Monoclinic Mg2SeS3 from first principles

This crystal was modelled from MgSe2 (R-3m; itself a constructed crystal) by replacing 75% of the Se by S in an ordered pattern.

We optimised the atoms and lattice with plane-wave r2SCAN in our DFT code, keeping the symmetry. For comparison we relaxed it with the hybrid HSE06 (our DFT code) and PBEsol (our DFT code).

Computing times, on virtual CPUs of a shared AMD EPYC server
Method | k-points | One run
r2SCAN (our DFT code) | 9×7×6 | 68 s on 1 CPU
PBEsol (our DFT code) | 9×7×6 | 53 s on 1 CPU
r2SCAN+D4 (VASP) | 9×7×6 | not given
HSE06 (our DFT code) | 4×3×3 | 46 s on 1 CPU
One run is the wall time to compute the 6-atom cell from scratch, at fixed geometry with those k-points, plus any analysis of its bands, orbitals and charges, which differs between methods. Semilocal runs correct the energies, forces and stresses of HSE06 (our DFT code) for a coarse k-mesh, and a single run's time leaves them out.

The formation energy's elemental references include the S8 molecule. The HSE06 k-mesh is coarse, which can put its gap about 0.05 eV off.

data_Mg2SeS3
_symmetry_space_group_name_H-M 'Pm'
_symmetry_Int_Tables_number 6
_cell_length_a 5.207
_cell_length_b 4.007
_cell_length_c 6.562
_cell_angle_alpha 90
_cell_angle_beta 108.81
_cell_angle_gamma 90
loop_
_atom_site_label
_atom_site_fract_x
_atom_site_fract_y
_atom_site_fract_z
Mg1 0.9949 0 0.9914
Mg2 0.5131 0.5 0.5051
S1 0.6514 0.5 0.9257
Se1 0.1541 0 0.4216
S2 0.3505 0.5 0.0759
S3 0.8359 0 0.5803

Property | Method and value
Band gap (eV) | r2SCAN gives 1.01, HSE06 gives 1.67, PBEsol gives 0.55
Formation energy (eV/atom) | r2SCAN gives −0.973, HSE06 gives −0.910, PBEsol gives −0.833
Volume per atom (Å³) | r2SCAN gives 21.60, HSE06 gives 21.58, PBEsol gives 21.36
Harmonic-mean electron mass (m_e) | r2SCAN gives 0.301, HSE06 gives 0.312, PBEsol gives 0.228

In r2SCAN the gap is indirect; the valence edge is mainly S p and Se p; the conduction edge is mainly S p, Se p and S s.

At 0 K, r2SCAN finds no imaginary vibration at the zone centre, though PBEsol finds almost no stiffness against one strain. Its r2SCAN energy of mixing from MgSe2 and MgS2 in the R-3m structure is +15 meV/atom.